Relaxed structures from a DFT study of an O vacancy near the interface of Hf0.5Zr0.5O2/SiO2 on Si(001)

They can include metastable forms and reference structures, such as a clean host or a free molecule. Learned potentials proposed many of the starting structures, and made any amorphous part.

A periodic cell (H8Hf34O259Si244Zr32, charge +1, net moment 1 μB), relaxed in HSE06:
577
Lattice="10.8885 10.8885 0 -10.8885 10.8885 0 1.0861 -0.355 38.0228" pbc="T T T"
O -8.018 13.625 0.131
O -2.553 8.109 0.204
O 2.865 13.615 0.169
O -2.519 19.055 0.194
Si -1.409 9.26 0.274
Si 4.046 14.734 0.308
Si -6.851 14.76 0.267
Si -1.37 20.203 0.283
Si 1.609 1.747 0.417
Si 2.019 7.067 0.361
Si -6.759 9.409 0.444
Si 4.12 9.4 0.429
Si 2.043 17.952 0.395
Si -3.677 6.977 0.507
Si 1.619 12.607 0.463
Si -3.635 17.909 0.481
Si -1.698 3.586 0.634
Si -3.373 12.703 0.602
Si 7.524 12.696 0.619
Si -1.684 14.464 0.652
Si 0.261 8.151 1.556
Si -8.042 10.964 1.628
Si 0.275 19.05 1.56
Si 3.039 5.475 1.708
Si 5.663 8.208 1.738
Si -2.393 10.909 1.717
Si 2.853 10.94 1.651
Si 8.513 10.921 1.745
Si -5.209 13.699 1.662
Si 5.686 13.676 1.689
Si 3.05 16.352 1.737
Si -2.568 5.396 1.815
Si -5.236 8.203 1.762
Si -2.552 16.302 1.795
Si 0.123 2.778 1.862
Si 0.124 13.651 1.888
Si -1.087 6.802 3.007
Si 1.543 9.535 3.014
Si -9.334 9.55 3.01
Si -6.602 12.29 2.984
Si 4.29 12.271 3.005
Si -1.077 17.698 3.005
Si 1.579 4.175 3.071
Si -6.526 6.809 3.142
Si 4.364 6.812 3.115
Si -3.836 9.581 3.058
Si 7.055 9.581 3.056
Si 1.581 15.054 3.088
Si -1.078 1.313 3.211
Si -3.949 4.12 3.178
Si -1.093 12.179 3.205
Si -3.947 15.025 3.153
Si 0.23 5.499 4.448
Si -7.956 8.203 4.395
Si -2.466 8.175 4.381
Si 2.934 8.194 4.389
Si -5.243 10.932 4.386
Si 5.653 10.921 4.399
Si -7.944 13.645 4.385
Si -2.528 13.612 4.433
Si 2.946 13.635 4.397
Si -2.464 19.063 4.379
Si -2.521 2.722 4.451
Si -10.609 10.848 4.507
Si 0.27 10.839 4.508
Si -5.23 16.372 4.537
Si 0.231 16.389 4.45
Si -5.228 5.479 4.554
Si -1.138 4.104 5.784
Si 4.269 4.096 5.807
Si -3.813 6.847 5.816
Si 1.587 6.854 5.785
Si -1.137 9.503 5.808
Si 4.302 9.55 5.768
Si -6.584 9.558 5.766
Si -9.263 12.274 5.796
Si -3.892 12.268 5.781
Si 1.619 12.266 5.797
Si 7.002 12.262 5.791
Si -1.142 14.989 5.774
Si 4.269 14.979 5.817
Si -3.816 17.736 5.808
Si 1.585 17.746 5.788
Si -1.134 20.398 5.802
Si 0.23 2.739 7.14
Si 2.926 5.481 7.142
Si -5.211 8.205 7.144
Si 5.677 8.2 7.145
Si -2.512 10.899 7.117
Si 8.381 10.896 7.122
Si -5.237 13.63 7.144
Si 0.225 13.626 7.136
Si 2.925 16.372 7.144
Si -2.478 5.46 7.175
Si 0.225 8.165 7.173
Si -7.919 10.918 7.167
Si 2.967 10.913 7.167
Si 5.655 13.626 7.15
Si -2.482 16.346 7.167
Si 0.223 19.058 7.172
Si -1.156 1.372 8.482
Si -3.872 4.092 8.505
Si 1.577 4.125 8.497
Si -6.579 6.822 8.496
Si -1.127 6.816 8.546
Si 4.31 6.819 8.497
Si -9.301 9.541 8.504
Si 1.587 9.537 8.506
Si -3.846 9.56 8.508
Si 7.042 9.557 8.508
Si -6.558 12.279 8.53
Si -1.159 12.26 8.48
Si 4.329 12.275 8.531
Si -3.875 14.981 8.502
Si 1.573 15.013 8.494
Si -1.131 17.705 8.54
Si 2.967 2.793 9.844
Si 0.181 10.878 9.833
Si 11.073 10.878 9.835
Si 2.966 13.682 9.841
Si -2.525 2.716 9.862
Si 0.226 5.45 9.894
Si -5.226 5.457 9.866
Si 5.661 5.455 9.867
Si -7.922 8.191 9.864
Si -2.507 8.188 9.884
Si 2.967 8.189 9.866
Si 8.381 8.187 9.882
Si -5.18 10.923 9.877
Si 5.708 10.92 9.878
Si -2.527 13.605 9.86
Si 0.223 16.34 9.89
Si 1.576 1.388 11.079
Si 1.575 12.276 11.076
Si -1.188 4.093 11.203
Si -3.887 6.827 11.224
Si 1.6 6.829 11.226
Si 7.001 6.827 11.222
Si -6.519 9.543 11.204
Si 4.37 9.54 11.206
Si -1.189 14.982 11.2
Si 1.599 17.719 11.222
Si 4.329 4.114 11.278
Si -1.169 9.549 11.271
Si 9.72 9.548 11.268
Si -3.848 12.257 11.294
Si 7.041 12.256 11.293
Si 4.329 15.004 11.274
Si 0.187 2.661 12.44
Si -7.908 10.981 12.408
Si 2.98 10.982 12.405
Si 0.187 13.551 12.436
Si -2.538 5.472 12.577
Si 2.978 5.524 12.615
Si -5.194 8.189 12.64
Si 0.232 8.182 12.583
Si 5.695 8.185 12.641
Si -2.538 16.363 12.575
Si 2.978 16.414 12.611
Si 0.232 19.071 12.582
Si -2.545 10.859 12.704
Si 8.344 10.858 12.703
Si -5.2 13.627 12.664
Si 5.689 13.628 12.662
Si 1.542 4.05 13.715
Si -9.209 9.612 13.749
Si 1.68 9.613 13.747
Si 1.544 14.94 13.711
Si -1.147 6.825 13.934
Si -6.598 12.21 13.934
Si -1.089 12.221 13.931
Si 4.29 12.211 13.93
Si 9.798 12.219 13.933
Si -1.148 17.715 13.933
Si -3.864 4.133 14.028
Si -3.864 15.024 14.024
Si -6.624 6.93 14.056
Si 4.266 6.927 14.06
Si -3.872 9.488 14.158
Si 7.017 9.487 14.155
Si 2.631 2.524 15.073
Si 0.052 5.186 15.07
Si 2.633 13.414 15.07
Si 0.057 16.078 15.066
Si 0.573 0.192 15.168
Si -2.154 2.976 15.191
Si -7.599 8.785 15.224
Si 3.294 8.787 15.219
Si -5.78 10.41 15.236
Si 5.11 10.412 15.232
Si 0.576 11.082 15.166
Si -2.151 13.872 15.183
Si -5.021 5.776 15.322
Si 5.868 5.772 15.328
Si -2.636 7.853 15.471
Si 8.25 7.853 15.471
O 1.574 1.401 15.61
O 1.575 12.292 15.608
O -1.04 4.091 15.677
O -1.036 14.983 15.673
O -3.815 6.774 15.778
O 7.073 6.773 15.78
H 0.833 5.81 16.161
H 0.84 16.701 16.155
O 3.055 3.33 16.42
O 3.058 14.22 16.417
O -2.719 13.113 16.515
O 8.178 13.098 16.525
O 0.336 10.262 16.57
H -5.501 10.837 16.637
H 5.388 10.84 16.633
O 0.331 21.148 16.571
O 5.152 5.396 16.745
O 2.514 8.668 16.692
O 5.141 16.295 16.734
O 2.506 19.553 16.696
O -1.964 8.107 16.961
O -1.97 18.997 16.962
Si 1.308 9.375 17.535
Si 1.3 20.262 17.54
O 6.475 14.434 17.933
Si 2.586 3.394 17.963
O -0.842 5.938 18.015
Si -3.015 13.615 18.018
Si 7.867 13.616 18.022
Si 2.593 14.283 17.96
O -4.412 14.427 17.965
O -0.84 16.825 18.003
O 1.07 4.002 18.091
O 1.075 14.888 18.09
Si 5.319 15.54 18.138
Si 5.317 4.644 18.152
Si -1.082 7.529 18.201
O 0.357 8.263 18.225
Si -1.09 18.413 18.2
O 0.345 19.155 18.234
O -1.666 3.498 18.509
O -1.66 14.388 18.506
O 3.824 4.213 18.646
Si -0.386 4.513 18.65
O -8.239 12.806 18.591
O 2.666 12.807 18.589
O 3.829 15.108 18.64
Si -0.38 15.403 18.642
O -8.911 10.269 18.708
O 1.985 10.27 18.704
O -3.374 12.379 18.968
O 7.482 12.401 18.992
O -4.948 5.572 19.321
O 5.921 5.567 19.343
Si -8.836 11.658 19.535
Si 2.07 11.658 19.532
O -1.845 7.775 19.643
O -1.866 18.639 19.642
O 0.543 1.253 19.913
O 0.564 12.149 19.913
O -4.216 10.085 19.984
O 6.641 10.102 20.011
O -0.17 4.741 20.231
O -0.171 15.642 20.223
Si -3.343 11.439 20.262
Si 7.518 11.456 20.285
O -1.758 11.133 20.501
O 9.104 11.142 20.503
Si -4.516 5.203 20.837
O -7.977 11.507 20.892
O 2.935 11.492 20.884
Si -4.528 16.093 20.856
Si -0.51 1.026 21.087
O -3.068 4.566 21.134
Si -0.49 11.916 21.086
Si -1.673 8.008 21.239
O -3.074 15.472 21.152
Si -1.693 18.887 21.235
Hf -4.882 8.8 21.298
Hf 5.986 8.813 21.327
O -4.529 6.677 21.532
O -5.598 15.051 21.524
O 5.277 15.06 21.478
O 6.329 6.676 21.56
O -0.496 8.95 21.641
O -3.823 12.12 21.638
O -0.527 19.85 21.614
O 7.051 12.126 21.67
O 3.252 16.657 21.704
Zr -1.164 4.482 21.842
O 3.28 5.764 21.785
Zr -1.157 15.369 21.836
O -0.858 2.413 21.928
O -6.731 8.244 21.941
O -0.846 13.304 21.923
O 4.159 8.243 22.031
O -3.026 8.581 22.04
O 7.844 8.57 22.046
O -1.555 6.601 22.094
O -1.559 17.495 22.113
O 2.84 14.051 22.203
Si 3.883 15.264 22.23
O 1.557 18.595 22.174
O 2.842 3.176 22.256
Si 3.91 4.369 22.3
O 1.568 7.681 22.265
O 0.147 0.286 22.377
O 0.175 11.183 22.373
Si 3.019 18.082 22.406
Si 3.032 7.181 22.495
O -5.453 10.256 22.583
O 5.44 10.259 22.625
Hf -7.783 11.939 22.803
Hf 3.123 11.948 22.793
Zr 0.684 20.112 23.148
O 0.396 4.813 23.205
Zr 0.701 9.243 23.184
O 0.396 15.7 23.19
O -8.311 9.972 23.306
O 2.595 9.989 23.331
Zr -3.297 6.643 23.36
Zr -3.311 17.528 23.369
Hf -4.315 11.753 23.521
Hf 6.572 11.763 23.561
O -6.011 12.82 23.569
O 4.872 12.823 23.601
O 1.565 1.831 23.779
O 1.59 12.729 23.781
O -4.416 5.025 23.868
O 3.838 15.488 23.889
O -4.419 15.924 23.948
Hf -0.474 1.553 23.974
O 3.867 4.574 23.964
O -2.029 4.896 23.991
Hf -0.449 12.448 23.977
O -2.481 12.868 24.026
O 8.393 12.889 24.042
O -2.036 15.755 23.973
O -5.01 7.613 24.098
Zr -6.444 9.195 24.13
O 3.336 18.091 24.078
Hf 1.834 3.836 24.231
O 3.358 7.18 24.166
O 5.887 7.6 24.166
Zr 4.448 9.207 24.186
Hf 1.842 14.733 24.224
O 0.559 18.707 24.7
Zr -0.448 6.042 24.794
O -2.155 7.457 24.827
O 0.593 7.849 24.766
O -0.255 10.636 24.778
O 10.566 10.635 24.793
Zr -0.474 16.903 24.794
O -4.667 10.178 24.9
O 6.237 10.171 24.945
O -2.198 18.307 24.869
Hf 5.033 16.818 25.025
Hf 5.042 5.941 25.109
O -7.198 11.247 25.088
O 3.715 11.236 25.141
Zr -3.371 14.493 25.065
Zr 7.509 14.525 25.078
O 0.085 3.08 25.307
O 0.095 13.98 25.303
O 1.415 5.492 25.529
O -4.33 12.593 25.533
O 1.371 16.374 25.514
O 6.557 12.585 25.571
Zr -6.371 13.106 25.715
Zr 4.525 13.103 25.763
O 2.684 3.01 25.96
O -7.202 8.796 26.04
O 2.692 13.916 25.96
O -5.29 14.915 26.048
O 5.583 14.925 25.971
Hf 2.152 18.217 26.044
Hf 2.149 7.338 26.125
O 3.672 8.8 26.085
O -4.189 6.291 26.372
O 6.649 6.319 26.52
O -2.274 9.751 26.544
O 3.765 16.944 26.556
O -1.109 6.004 26.663
O 3.855 6.128 26.732
O 8.567 9.706 26.656
O -1.143 16.868 26.68
Hf -2.59 7.593 26.825
Hf -0.363 10.437 26.824
Hf 10.492 10.433 26.838
Zr -4.054 10.646 26.759
Zr 6.787 10.666 26.817
O 1.414 0.776 26.906
Hf 8.312 7.551 26.879
Zr -7.889 10.493 26.922
O 1.437 11.681 26.906
O 1.246 20.016 26.895
O -2.921 3.769 26.989
O 1.269 9.13 26.965
Zr 3.012 10.498 26.977
O -2.907 14.641 26.979
O -0.985 12.353 27.063
O 9.894 12.351 27.131
Hf 0.88 2.708 27.192
Hf 0.911 13.618 27.207
O -6.221 11.833 27.368
O 4.694 11.809 27.42
O -4.392 8.845 27.605
O 6.326 8.904 27.738
Zr -4.398 4.968 27.947
Zr -4.35 15.749 27.976
O 1.862 6.86 28.144
O -0.935 7.942 28.08
O 1.917 17.782 28.078
O -0.902 18.773 28.106
O -3.652 12.005 28.215
O 7.235 12.069 28.228
O -0.518 3.923 28.264
O -0.544 14.802 28.288
O 2.21 3.741 28.383
Hf -2.027 13.354 28.433
O 2.189 14.693 28.391
Hf 8.845 13.408 28.476
O 4.885 14.634 28.496
Zr 3.318 5.381 28.59
O -2.874 6.205 28.61
O -6.021 14.668 28.597
Zr 3.36 16.37 28.559
O -2.864 17.074 28.684
Hf -0.948 5.87 28.811
O -5.694 6.454 28.91
O -8.092 9.684 28.879
O 10.617 10.305 28.922
O -0.323 10.354 28.908
Hf -0.921 16.748 28.854
O 2.713 9.827 28.979
Zr 0.852 19.388 29.018
Zr 0.782 8.53 29.062
Zr -5.34 12.705 29.268
Zr 5.583 12.855 29.269
O 0.834 1.851 29.436
Hf -5.167 8.392 29.433
O 0.844 12.778 29.418
O -3.623 14.285 29.426
O 7.259 14.354 29.502
O 5.375 6.302 29.667
Hf 5.997 8.733 29.692
O -5.549 10.534 29.711
O 5.424 10.68 29.86
O -7.245 12.391 29.915
O 3.681 12.501 29.934
O 0.092 6.966 30.201
O 7.859 9.068 30.181
O 0.25 17.809 30.178
Hf 2.259 2.93 30.296
O -1.703 12.764 30.339
Hf 2.268 13.902 30.29
O 2.686 5.106 30.41
O 9.208 12.741 30.358
O 2.887 15.99 30.447
O -3.579 8.318 30.462
Hf -7.387 10.369 30.577
Hf 3.524 10.517 30.605
Zr 10.813 11.341 30.64
Zr -0.069 11.383 30.642
O -1.392 4.621 30.814
O -1.391 15.573 30.907
O 1.014 20.265 30.922
O -6.506 8.527 30.952
O 4.359 8.683 30.957
O 0.776 9.391 30.967
Si 5.792 6.096 31.289
O -5.085 13.286 31.301
O 5.8 13.425 31.343
Zr -3.006 14.129 31.434
Zr 7.875 14.081 31.525
O 6.603 7.517 31.608
O 1.908 0.876 31.686
Si 7.942 8.52 31.708
O 1.879 11.833 31.669
O -4.156 15.774 31.664
O 0.988 3.663 31.774
O 1.012 14.624 31.76
Si -3.275 8.475 32.035
O 3.497 3.44 32.058
Si -0.386 4.48 32.052
Si -0.334 15.446 32.118
O -1.61 18.693 32.105
O -3.814 4.924 32.2
Hf 0.121 7.899 32.222
O 3.451 14.268 32.171
Hf 0.383 18.791 32.224
O 4.503 6.188 32.291
O 2.172 7.29 32.333
O -1.852 7.853 32.314
O 9.782 10.855 32.31
O -1.082 11.001 32.341
O 2.438 18.123 32.345
Zr 2.402 5.221 32.476
O -3.504 10.008 32.473
Si -6.099 13.517 32.568
Si 4.779 13.489 32.608
Zr 2.526 16.097 32.576
O 0.243 5.812 32.695
O 7.444 9.726 32.665
O 3.024 9.898 32.724
O 7.741 12.468 32.68
O -3.087 12.665 32.737
O 0.362 16.761 32.732
O -4.469 7.622 32.833
O -7.692 9.865 32.773
Hf 3.816 8.045 32.93
O 4.192 11.992 32.918
Hf -6.773 7.992 33.023
Si -2.523 11.188 33.039
O -6.697 12.062 32.983
O 4.724 16.834 33.016
Si 8.36 11.033 33.068
Si -8.178 11.382 33.079
Si 2.65 11.429 33.067
O -1.184 3.562 33.165
Si -4.524 5.951 33.187
O -1.103 14.57 33.268
O 5.41 14.164 33.946
O -5.5 14.252 33.888
O 0.217 8.773 33.999
O 0.381 19.695 33.99
O 1.89 0.802 34.399
O 2.558 5.263 34.424
O 1.888 11.678 34.42
O 2.475 16.163 34.524
O -3.711 5.901 34.597
O 8.31 10.968 34.695
O -2.61 11.053 34.66
Si -0.925 3.445 34.831
O 3.492 7.63 34.835
Si -0.829 14.372 34.909
O 3.561 18.54 34.895
O 0.61 2.913 35.158
O 0.669 13.76 35.223
O 3.47 2.57 35.399
O -1.276 4.923 35.358
O -1.614 7.468 35.354
Si -0.128 8.155 35.438
O 3.502 13.382 35.439
O 8.774 13.412 35.367
O -2.077 13.497 35.408
Si -5.793 13.746 35.427
O -1.441 18.443 35.381
Si 1.949 1.976 35.53
Si 2.503 6.493 35.482
Si 5.121 13.656 35.487
O -0.988 15.848 35.533
Si 2.566 17.415 35.546
Si 0.02 19.162 35.466
Si -2.412 6.08 35.573
O 6.211 12.438 35.615
O -4.674 12.55 35.581
Si 1.975 12.815 35.586
Si -2.155 17.009 35.589
O 0.987 7.01 35.695
Si 7.824 12.136 35.694
Si -3.067 12.228 35.673
O 1.111 18.042 35.839
O -0.04 9.203 36.699
O -5.476 14.743 36.682
O 5.454 14.668 36.717
O 0.023 20.22 36.724
O 1.876 1.292 36.993
O 2.886 5.947 36.956
O 1.903 12.105 37.033
O 2.959 16.812 36.998
O -2.943 16.957 37.02
O -3.024 6.011 37.071
H 5.841 9.632 37.243
O -2.748 11.744 37.166
O 8.16 11.701 37.194
H -0.154 3.646 37.315
H -5.024 9.621 37.255
H -0.092 14.499 37.347
O -6.759 7.925 37.995
O 4.12 7.919 37.966
